Relaxed structures: F-43m ZnSe(110) on R-3m Bi2Te3(0001)

4 cells of ZnSe(110) on 5 of Bi2Te3(0001), with [1-10] along [10-10]; the film is strained by −2.7% and −4.7% in the plane and +2.7% along its normal. The learned potential PET-MAD placed the film on the substrate, for up to three pairs of terminations. DFT then relaxed up to 6 Å on each side of the interface, with the rest of the substrate held and the rest of the film rigid, and the same atoms of each slab alone.

The interface (30 Bi, 40 Se, 45 Te and 40 Zn atoms), relaxed in r2SCAN+rVV10:
155
Lattice="0 7.6092 0 -10.983 -3.8046 0 0 0 64" pbc="T T F"
Te -10.976 -3.8 6.812
Te -8.779 0.005 6.812
Te -4.386 0.005 6.812
Te -6.583 3.81 6.812
Te -2.189 3.81 6.812
Bi -8.78 -2.531 8.519
Bi -10.976 1.273 8.519
Bi -6.583 1.273 8.519
Bi -2.19 1.273 8.519
Bi -4.386 5.078 8.519
Te -10.979 -1.264 10.584
Te -6.586 -1.264 10.584
Te -8.783 2.54 10.584
Te -4.39 2.54 10.584
Te -2.193 6.345 10.584
Bi -8.786 0 12.62
Bi -4.393 0 12.62
Bi 0 0 12.62
Bi -6.59 3.805 12.62
Bi -2.197 3.805 12.62
Te -8.786 -2.536 14.339
Te -6.59 1.268 14.339
Te -2.197 1.268 14.339
Te -4.393 5.073 14.339
Te 0 5.073 14.339
Te -6.59 -1.268 17.351
Te -8.786 2.536 17.351
Te -4.393 2.536 17.351
Te 0 2.536 17.351
Te -2.197 6.341 17.351
Bi -8.786 0 19.07
Bi -4.393 0 19.07
Bi 0 0 19.07
Bi -6.59 3.805 19.07
Bi -2.197 3.805 19.07
Te -8.786 -2.536 21.109
Te -6.59 1.268 21.109
Te -2.197 1.268 21.109
Te -4.393 5.073 21.109
Te 0 5.073 21.109
Bi -6.59 -1.268 23.147
Bi -8.786 2.536 23.147
Bi -4.393 2.536 23.147
Bi 0 2.536 23.147
Bi -2.197 6.341 23.147
Te -8.786 0 24.866
Te -4.393 0 24.866
Te 0 0 24.866
Te -6.59 3.805 24.866
Te -2.197 3.805 24.866
Te -8.786 -2.536 27.878
Te -6.59 1.268 27.878
Te -2.197 1.268 27.878
Te -4.393 5.073 27.878
Te 0 5.073 27.878
Bi -6.59 -1.268 29.598
Bi -8.786 2.536 29.598
Bi -4.393 2.536 29.598
Bi 0 2.536 29.598
Bi -2.197 6.341 29.598
Te -8.799 -0.005 31.634
Te -4.404 -0.014 31.604
Te -10.972 3.796 31.615
Te -6.577 3.807 31.656
Te -2.202 3.813 31.665
Bi -2.204 1.234 33.622
Bi -8.786 -2.565 33.675
Bi -6.605 1.252 33.658
Bi -4.392 5.07 33.715
Bi -0.006 5.077 33.703
Te -4.373 2.513 35.311
Te -0.05 2.517 35.317
Te -6.64 -1.278 35.415
Te -8.741 2.525 35.401
Te -2.179 6.34 35.446
Se -10.282 -3.197 38.375
Se -10.276 0.612 38.381
Se -4.783 0.601 38.375
Se -4.782 4.422 38.386
Zn -6.04 -1.292 38.963
Zn -5.986 2.511 39.017
Zn -0.503 2.513 39.027
Zn -0.541 6.316 38.965
Zn -9.168 0.619 40.523
Zn -3.677 0.604 40.52
Zn -9.169 4.405 40.517
Zn -3.677 4.421 40.528
Se -7.702 -1.292 40.648
Se -7.684 2.512 40.662
Se -2.207 2.512 40.665
Se -2.197 6.317 40.655
Se -10.402 -3.195 42.643
Se -10.404 0.611 42.645
Se -4.913 0.606 42.644
Se -4.913 4.418 42.648
Zn -6.382 -1.293 42.687
Zn -6.369 2.512 42.701
Zn -0.882 2.512 42.697
Zn -0.882 6.318 42.695
Se -7.684 -1.292 44.722
Zn -9.133 0.61 44.722
Zn -3.642 0.61 44.722
Se -7.684 2.512 44.722
Se -2.193 2.513 44.722
Zn -9.133 4.415 44.722
Zn -3.642 4.415 44.722
Se -2.193 6.317 44.722
Se -10.43 -3.194 46.772
Zn -6.388 -1.292 46.772
Se -10.43 0.61 46.772
Se -4.939 0.61 46.772
Zn -6.388 2.512 46.772
Zn -0.896 2.512 46.772
Se -4.939 4.415 46.772
Zn -0.896 6.317 46.772
Se -7.684 -1.292 48.822
Zn -9.133 0.61 48.822
Zn -3.642 0.61 48.822
Se -7.684 2.512 48.822
Se -2.193 2.513 48.822
Zn -9.133 4.415 48.822
Zn -3.642 4.415 48.822
Se -2.193 6.317 48.822
Se -10.43 -3.194 50.872
Zn -6.388 -1.292 50.872
Se -10.43 0.61 50.872
Se -4.939 0.61 50.872
Zn -6.388 2.512 50.872
Zn -0.896 2.512 50.872
Se -4.939 4.415 50.872
Zn -0.896 6.317 50.872
Se -7.659 -1.288 52.947
Zn -9.114 0.615 52.883
Zn -3.623 0.615 52.883
Se -7.659 2.517 52.947
Se -2.168 2.517 52.947
Zn -9.114 4.419 52.883
Zn -3.623 4.42 52.883
Se -2.168 6.321 52.947
Se -10.439 -3.187 54.915
Se -10.439 0.617 54.915
Se -4.948 0.617 54.915
Se -4.948 4.422 54.915
Zn -6.415 -1.285 55.074
Zn -6.415 2.52 55.074
Zn -0.924 2.52 55.074
Zn -0.924 6.324 55.074
Zn -8.721 0.616 56.533
Zn -3.23 0.617 56.533
Zn -8.721 4.421 56.533
Zn -3.23 4.421 56.533
Se -7.541 -1.286 57.218
Se -7.541 2.518 57.218
Se -2.049 2.518 57.218
Se -2.049 6.323 57.218

The strained slab of F-43m ZnSe(110) alone (40 Se and 40 Zn atoms), relaxed in r2SCAN+rVV10:
80
Lattice="0 7.6092 0 -10.983 -3.8046 0 0 0 32" pbc="T T F"
Se -10.28 -3.19 6.577
Se -10.281 0.615 6.579
Se -4.788 0.615 6.578
Se -4.788 4.42 6.578
Zn -5.968 -1.287 7.263
Zn -5.968 2.518 7.263
Zn -0.476 2.518 7.263
Zn -0.477 6.321 7.262
Zn -9.156 0.615 8.723
Zn -3.665 0.616 8.723
Zn -9.157 4.42 8.722
Zn -3.665 4.42 8.723
Se -7.689 -1.287 8.881
Se -7.689 2.518 8.881
Se -2.198 2.518 8.882
Se -2.198 6.321 8.881
Se -10.401 -3.192 10.851
Zn -6.365 -1.289 10.915
Se -10.4 0.612 10.854
Se -4.909 0.613 10.851
Zn -6.365 2.515 10.915
Zn -0.874 2.515 10.915
Se -4.909 4.417 10.851
Zn -0.873 6.32 10.914
Se -7.683 -1.294 12.928
Zn -9.132 0.608 12.927
Zn -3.641 0.608 12.927
Se -7.683 2.511 12.928
Se -2.192 2.511 12.928
Zn -9.132 4.413 12.927
Zn -3.641 4.413 12.927
Se -2.192 6.315 12.928
Se -10.429 -3.196 14.977
Zn -6.387 -1.294 14.977
Se -10.429 0.609 14.977
Se -4.938 0.608 14.977
Zn -6.387 2.511 14.977
Zn -0.895 2.511 14.977
Se -4.938 4.413 14.977
Zn -0.895 6.315 14.977
Se -7.683 -1.294 17.027
Zn -9.132 0.608 17.027
Zn -3.641 0.608 17.027
Se -7.683 2.511 17.027
Se -2.192 2.511 17.027
Zn -9.132 4.413 17.027
Zn -3.641 4.413 17.027
Se -2.192 6.315 17.027
Se -10.429 -3.196 19.078
Zn -6.387 -1.294 19.077
Se -10.429 0.609 19.078
Se -4.938 0.608 19.078
Zn -6.387 2.511 19.077
Zn -0.895 2.511 19.077
Se -4.938 4.413 19.078
Zn -0.895 6.315 19.077
Zn -9.113 0.613 21.088
Zn -3.621 0.613 21.088
Zn -9.113 4.418 21.088
Zn -3.621 4.418 21.088
Se -7.658 -1.29 21.152
Se -7.658 2.515 21.152
Se -2.167 2.515 21.152
Se -2.167 6.32 21.152
Se -10.438 -3.189 23.12
Se -10.438 0.616 23.12
Se -4.947 0.616 23.12
Se -4.947 4.42 23.12
Zn -6.414 -1.286 23.279
Zn -6.414 2.518 23.279
Zn -0.922 2.518 23.279
Zn -0.922 6.323 23.279
Zn -8.72 0.615 24.738
Zn -3.229 0.615 24.738
Zn -8.72 4.419 24.738
Zn -3.229 4.419 24.738
Se -7.54 -1.288 25.423
Se -7.54 2.517 25.423
Se -2.048 2.516 25.423
Se -2.048 6.321 25.423
